Relaxed crystal structures

NbFeB2 (Pnma), relaxed in r2SCAN:
{"group": "Pnma", "cell": {"a": 6.161, "b": 3.076, "c": 8.271}, "sites": [["Nb", "4c", 0.1351, 0.25, 0.1344], ["Fe", "4c", 0.4911, 0.25, 0.891], ["B", "4c", 0.1651, 0.25, 0.8307], ["B", "4c", 0.2493, 0.25, 0.4231]]}

NbFeB (Cmcm), relaxed in r2SCAN:
{"group": "Cmcm", "cell": {"a": 3.232, "b": 13.98, "c": 3.075}, "sites": [["Nb", "4c", 0, 0.0936, 0.25], ["Fe", "4c", 0, 0.2953, 0.25], ["B", "4c", 0, 0.4659, 0.25]]}
